Relaxed structures from a DFT study of the Σ3 (112)[1-10] symmetric tilt grain boundary in rock-salt TaC

They can include metastable forms and reference structures, such as a clean host or a free molecule. Learned potentials proposed many of the starting structures, and made any amorphous part.

One form of the boundary (TaC), relaxed in r2SCAN:
{"group": "Pmma", "cell": {"a": 25.909, "b": 3.155, "c": 7.728}, "sites": [["C", "2a", 0, 0, 0], ["C", "2f", 0.25, 0.5, 0.3547], ["C", "4i", 0.0705, 0, 0.6696], ["C", "4i", 0.1387, 0, 0.3265], ["C", "4i", 0.2199, 0, 0.004], ["C", "4j", 0.0344, 0.5, 0.3293], ["C", "4j", 0.1069, 0.5, 0.0001], ["C", "4j", 0.1758, 0.5, 0.6716], ["Ta", "2c", 0, 0, 0.5], ["Ta", "2f", 0.25, 0.5, 0.8233], ["Ta", "4i", 0.0722, 0, 0.1661], ["Ta", "4i", 0.1417, 0, 0.8322], ["Ta", "4i", 0.1995, 0, 0.4969], ["Ta", "4j", 0.0358, 0.5, 0.835], ["Ta", "4j", 0.1024, 0.5, 0.4981], ["Ta", "4j", 0.1777, 0.5, 0.1668]]}

One form of the boundary (TaC), relaxed in r2SCAN:
{"group": "Pmmn", "origin": 2, "cell": {"a": 3.155, "b": 24.478, "c": 7.728}, "sites": [["C", "2b", 0.25, 0.75, 0.6981], ["C", "4e", 0.25, 0.0553, 0.9983], ["C", "4e", 0.25, 0.1295, 0.3379], ["C", "4e", 0.25, 0.2023, 0.6667], ["C", "4e", 0.25, 0.5176, 0.665], ["C", "4e", 0.25, 0.594, 0.3348], ["C", "4e", 0.25, 0.6704, 0.0077], ["Ta", "2b", 0.25, 0.75, 0.1879], ["Ta", "4e", 0.25, 0.0574, 0.4939], ["Ta", "4e", 0.25, 0.1315, 0.8374], ["Ta", "4e", 0.25, 0.1952, 0.1678], ["Ta", "4e", 0.25, 0.5187, 0.1676], ["Ta", "4e", 0.25, 0.5913, 0.8344], ["Ta", "4e", 0.25, 0.6708, 0.496]]}

One form of the boundary (TaC), relaxed in r2SCAN:
{"group": "Pmmn", "origin": 2, "cell": {"a": 3.155, "b": 24.478, "c": 7.728}, "sites": [["C", "2b", 0.25, 0.75, 0.6981], ["C", "4e", 0.25, 0.0553, 0.9983], ["C", "4e", 0.25, 0.1295, 0.3379], ["C", "4e", 0.25, 0.2023, 0.6667], ["C", "4e", 0.25, 0.5176, 0.665], ["C", "4e", 0.25, 0.594, 0.3348], ["C", "4e", 0.25, 0.6704, 0.0077], ["Ta", "2b", 0.25, 0.75, 0.1879], ["Ta", "4e", 0.25, 0.0574, 0.4939], ["Ta", "4e", 0.25, 0.1315, 0.8374], ["Ta", "4e", 0.25, 0.1952, 0.1678], ["Ta", "4e", 0.25, 0.5187, 0.1676], ["Ta", "4e", 0.25, 0.5913, 0.8344], ["Ta", "4e", 0.25, 0.6708, 0.496]]}

One form of the boundary (TaC), relaxed in r2SCAN:
{"group": "Pnma", "cell": {"a": 7.728, "b": 3.155, "c": 25.608}, "sites": [["C", "4c", 0.0007, 0.25, 0.9471], ["C", "4c", 0.0074, 0.75, 0.842], ["C", "4c", 0.0245, 0.75, 0.2725], ["C", "4c", 0.1596, 0.25, 0.7097], ["C", "4c", 0.164, 0.75, 0.3763], ["C", "4c", 0.1657, 0.25, 0.4826], ["C", "4c", 0.1658, 0.75, 0.5901], ["Ta", "4c", 0.0009, 0.75, 0.4461], ["Ta", "4c", 0.0012, 0.25, 0.3386], ["Ta", "4c", 0.1472, 0.25, 0.2246], ["Ta", "4c", 0.1635, 0.75, 0.1232], ["Ta", "4c", 0.1688, 0.75, 0.9109], ["Ta", "4c", 0.1694, 0.25, 0.018], ["Ta", "4c", 0.1732, 0.25, 0.8079]]}

One form of the boundary (54 C and 54 Ta atoms), relaxed in r2SCAN:
108
Lattice="6.31 0 0 3.155 7.7282 0 0 0 25.5047" pbc="T T T"
C 1.578 0.006 0.437
C 4.733 0.001 0.423
Ta 4.733 3.867 0.438
Ta 7.888 3.89 0.473
Ta 3.167 1.292 1.323
Ta 6.298 1.292 1.323
C 3.149 5.163 1.338
C 6.316 5.163 1.338
C 1.578 2.568 2.229
Ta 4.733 6.433 2.21
C 4.733 2.55 2.253
Ta 7.888 6.455 2.345
Ta 3.216 3.848 3.159
Ta 6.25 3.848 3.159
C 3.144 7.699 3.194
C 6.321 7.699 3.194
Ta 1.578 1.216 3.976
C 7.888 5.194 4.015
Ta 4.733 1.327 4.147
C 4.733 5.172 4.06
C 3.15 2.534 4.954
C 6.315 2.534 4.954
Ta 3.236 6.351 5.116
Ta 6.229 6.351 5.116
Ta 1.578 3.814 5.538
C 1.578 0.005 5.935
C 4.733 0.022 5.997
Ta 3.078 1.322 6.73
Ta 6.387 1.322 6.73
C 3.056 5.065 6.858
C 6.409 5.065 6.858
C 7.888 7.685 7.518
Ta 4.733 4.036 7.729
Ta 1.578 3.794 8.088
C 3.186 2.537 8.621
C 6.279 2.537 8.621
Ta 3.087 6.405 8.628
Ta 6.378 6.405 8.628
Ta 4.733 1.309 9.474
C 4.733 5.151 9.482
Ta 1.578 1.277 9.627
C 7.888 5.242 9.61
C 3.165 0.003 10.425
C 6.3 0.003 10.425
Ta 3.19 3.874 10.485
Ta 6.275 3.874 10.485
Ta 4.733 6.442 11.278
C 1.578 2.575 11.374
C 4.733 2.563 11.352
Ta 7.888 6.502 11.354
Ta 3.154 1.265 12.264
Ta 6.311 1.265 12.264
C 3.154 5.162 12.278
C 6.311 5.162 12.278
Ta 1.578 3.838 13.225
Ta 4.733 3.861 13.19
C 4.733 7.727 13.176
C 7.888 7.722 13.19
C 3.149 2.565 14.09
C 6.316 2.565 14.09
Ta 3.167 6.436 14.076
Ta 6.298 6.436 14.076
Ta 4.733 1.296 14.962
C 4.733 5.178 15.006
C 7.888 5.16 14.981
Ta 1.578 1.273 15.098
C 3.144 0.029 15.946
C 6.321 0.029 15.946
Ta 3.216 3.88 15.911
Ta 6.25 3.88 15.911
Ta 7.888 6.512 16.728
C 1.578 2.534 16.767
C 4.733 2.556 16.813
Ta 4.733 6.401 16.899
C 3.15 5.195 17.707
C 6.315 5.195 17.707
Ta 3.236 1.377 17.869
Ta 6.229 1.377 17.869
Ta 7.888 3.914 18.291
C 4.733 7.707 18.75
C 7.888 7.723 18.688
Ta 3.078 6.407 19.483
Ta 6.387 6.407 19.483
C 3.056 2.663 19.611
C 6.409 2.663 19.611
C 1.578 0.043 20.27
Ta 4.733 3.692 20.481
Ta 7.888 3.934 20.841
Ta 3.087 1.323 21.381
Ta 6.378 1.323 21.381
C 3.186 5.191 21.373
C 6.279 5.191 21.373
C 4.733 2.578 22.234
Ta 4.733 6.419 22.227
C 1.578 2.486 22.363
Ta 7.888 6.451 22.379
Ta 3.19 3.854 23.237
Ta 6.275 3.854 23.237
C 3.165 7.725 23.178
C 6.3 7.725 23.178
Ta 4.733 1.286 24.031
Ta 1.578 1.226 24.107
C 4.733 5.166 24.104
C 7.888 5.153 24.126
C 3.154 2.566 25.03
C 6.311 2.566 25.03
Ta 3.154 6.464 25.017
Ta 6.311 6.464 25.017

The cleaved cell (26 C and 26 Ta atoms), relaxed in r2SCAN:
52
Lattice="3.155 0 0 0 7.7282 0 0 0 37.4782" pbc="T T F"
C 2.368 2.511 7.309
Ta 2.368 6.472 7.399
Ta 0.79 1.446 8.034
C 0.79 5.232 8.016
Ta 2.368 3.891 8.853
C 2.368 7.715 8.975
C 0.79 2.564 9.862
Ta 0.79 6.452 9.984
Ta 2.368 1.236 10.76
C 2.368 5.123 10.796
C 0.79 0.016 11.732
Ta 0.79 3.862 11.681
C 2.368 2.579 12.616
Ta 2.368 6.438 12.632
Ta 0.79 1.279 13.511
C 0.79 5.118 13.505
C 2.368 0.013 14.438
Ta 2.368 3.896 14.499
Ta 0.79 6.425 15.301
C 0.79 2.575 15.367
Ta 2.368 1.251 16.292
C 2.368 5.107 16.254
C 0.79 0.043 17.235
Ta 0.79 3.817 17.263
Ta 2.368 6.421 17.856
C 2.368 2.559 18.031
Ta 0.79 1.435 19.202
C 0.79 5.373 19.195
C 2.368 2.567 20.362
Ta 2.368 6.432 20.534
C 0.79 0.056 21.147
Ta 0.79 3.846 21.116
Ta 2.368 1.255 22.093
C 2.368 5.104 22.151
C 0.79 2.577 23.011
Ta 0.79 6.438 23.067
Ta 2.368 3.888 23.909
C 2.368 7.714 23.967
Ta 0.79 1.281 24.857
C 0.79 5.136 24.881
C 2.368 2.581 25.734
Ta 2.368 6.419 25.809
Ta 0.79 3.778 26.708
C 0.79 7.682 26.684
Ta 2.368 1.269 27.507
C 2.368 5.117 27.617
C 0.79 2.543 28.493
Ta 0.79 6.448 28.635
Ta 2.368 3.992 29.441
C 2.368 0.049 29.472
Ta 0.79 1.301 30.077
C 0.79 5.055 30.17

The cleaved cell (26 C and 26 Ta atoms), relaxed in r2SCAN:
52
Lattice="3.155 0 0 0 7.7282 0 0 0 37.4782" pbc="T T F"
Ta 2.368 6.444 6.913
C 0.79 5.174 7.489
Ta 0.79 1.285 7.734
C 2.368 0.05 8.505
Ta 2.368 3.961 8.533
C 0.79 2.58 9.381
Ta 0.79 6.498 9.452
Ta 2.368 1.314 10.307
C 2.368 5.156 10.327
Ta 0.79 3.843 11.199
C 0.79 0.032 11.264
C 2.368 2.599 12.164
Ta 2.368 6.417 12.172
C 0.79 5.144 13.042
Ta 0.79 1.312 13.08
C 2.368 0.024 13.954
Ta 2.368 3.934 14.028
C 0.79 2.598 14.91
Ta 0.79 6.465 14.852
Ta 2.368 1.256 15.828
C 2.368 5.124 15.788
C 0.79 0.065 16.785
Ta 0.79 3.832 16.787
Ta 2.368 6.44 17.394
C 2.368 2.579 17.567
Ta 0.79 1.452 18.724
C 0.79 5.393 18.736
C 2.368 2.578 19.891
Ta 2.368 6.433 20.071
C 0.79 0.055 20.684
Ta 0.79 3.834 20.67
Ta 2.368 1.26 21.636
C 2.368 5.115 21.687
C 0.79 2.591 22.539
Ta 0.79 6.44 22.628
Ta 2.368 3.879 23.465
C 2.368 7.726 23.488
Ta 0.79 1.297 24.357
C 0.79 5.123 24.42
C 2.368 2.572 25.296
Ta 2.368 6.44 25.316
C 0.79 7.69 26.206
Ta 0.79 3.817 26.278
Ta 2.368 1.223 27.042
C 2.368 5.113 27.123
C 0.79 2.519 28.027
Ta 0.79 6.369 28.221
C 2.368 7.695 28.885
Ta 2.368 3.882 29.152
Ta 0.79 1.332 29.742
C 0.79 5.064 29.732
C 2.368 2.358 30.565
